Relaxed structures: Ge0.875Sn0.125/Si0.90625Sn0.09375 on Ge(001)

Each layer is strained to the substrate's lattice, and an alloy is one quasirandom cell.

A superlattice of the two layers (Ge43Si45Sn8), relaxed in r2SCAN:
96
Lattice="7.9903 0 0 0 7.9903 0 0 0 33.8889" pbc="T T T"
Ge 4.011 0.002 0.713
Ge 4.023 3.996 0.705
Ge 7.961 4.031 0.695
Ge 7.978 7.956 0.703
Ge 1.987 4.027 2.081
Ge 1.989 7.96 2.128
Ge 6.004 4.01 2.175
Ge 6.005 7.972 2.168
Ge 1.915 2.023 3.459
Ge 6.079 1.994 3.568
Ge 2.014 5.964 3.585
Ge 5.979 5.992 3.642
Ge 0.054 2.018 5.021
Sn 3.946 2.012 5.038
Ge 0.026 5.972 5.024
Ge 3.971 5.964 5.091
Ge 0.105 7.982 6.414
Ge 0.027 4.005 6.504
Ge 3.87 7.914 6.541
Ge 3.978 4.053 6.63
Sn 6.021 0.052 7.945
Ge 1.965 4.026 8.044
Ge 6.033 3.967 7.964
Ge 1.948 7.951 8.031
Ge 1.916 1.992 9.425
Ge 6.089 2.093 9.501
Ge 1.973 5.99 9.548
Sn 5.992 5.922 9.64
Ge 0.029 2.019 10.996
Sn 3.98 2.013 11.005
Ge 0.106 5.98 11.098
Ge 3.872 5.975 11.119
Ge 0.025 0.005 12.462
Ge 0.052 3.995 12.495
Ge 3.945 4.053 12.609
Ge 3.971 7.928 12.575
Ge 6.03 4.028 13.92
Ge 6.03 7.953 13.927
Ge 1.959 4 14.027
Ge 1.96 7.984 13.982
Ge 6.082 2 15.296
Ge 1.907 1.986 15.393
Ge 6.023 5.985 15.417
Ge 1.969 6.001 15.456
Sn 4.026 1.996 16.861
Ge 7.959 1.995 16.867
Ge 4.01 5.989 16.86
Ge 7.977 5.99 16.905
Si 7.966 0.002 18.263
Si 7.978 3.986 18.275
Si 4.009 4.085 18.332
Si 4.022 7.894 18.319
Si 1.991 4.002 19.607
Si 6.001 4.013 19.648
Si 1.992 7.977 19.557
Si 6.002 7.964 19.651
Si 2.014 1.964 20.899
Si 1.976 6.019 20.902
Si 5.98 1.994 20.961
Si 6.013 5.987 21.011
Si 0.03 1.971 22.234
Si 3.968 1.973 22.294
Si 0.055 6.005 22.29
Si 3.94 6.005 22.262
Si 0.142 3.968 23.525
Si 0.03 0.012 23.623
Si 3.85 4.005 23.563
Si 3.971 7.964 23.659
Sn 6.011 4.076 24.925
Si 6.019 7.913 24.924
Si 1.978 0.017 25.027
Si 1.972 3.971 25.018
Si 1.885 5.992 26.311
Si 1.992 1.993 26.431
Si 6.126 6.119 26.411
Sn 5.985 1.888 26.54
Si 0.039 6.024 27.806
Sn 3.977 6.017 27.806
Si 0.142 1.987 27.916
Si 3.844 1.982 27.927
Si 0.03 4.017 29.181
Si 0.061 7.983 29.22
Si 3.941 0.099 29.321
Si 3.968 3.904 29.279
Si 6.012 0.029 30.529
Si 6.011 3.972 30.529
Si 1.981 4.004 30.59
Si 1.98 7.989 30.641
Si 5.986 5.997 31.836
Si 1.969 2.01 31.938
Si 6.025 1.998 31.896
Si 2.004 5.985 31.929
Si 4.01 2.001 33.213
Si 4.02 5.993 33.219
Si 7.965 5.993 33.184
Si 7.979 2.001 33.266
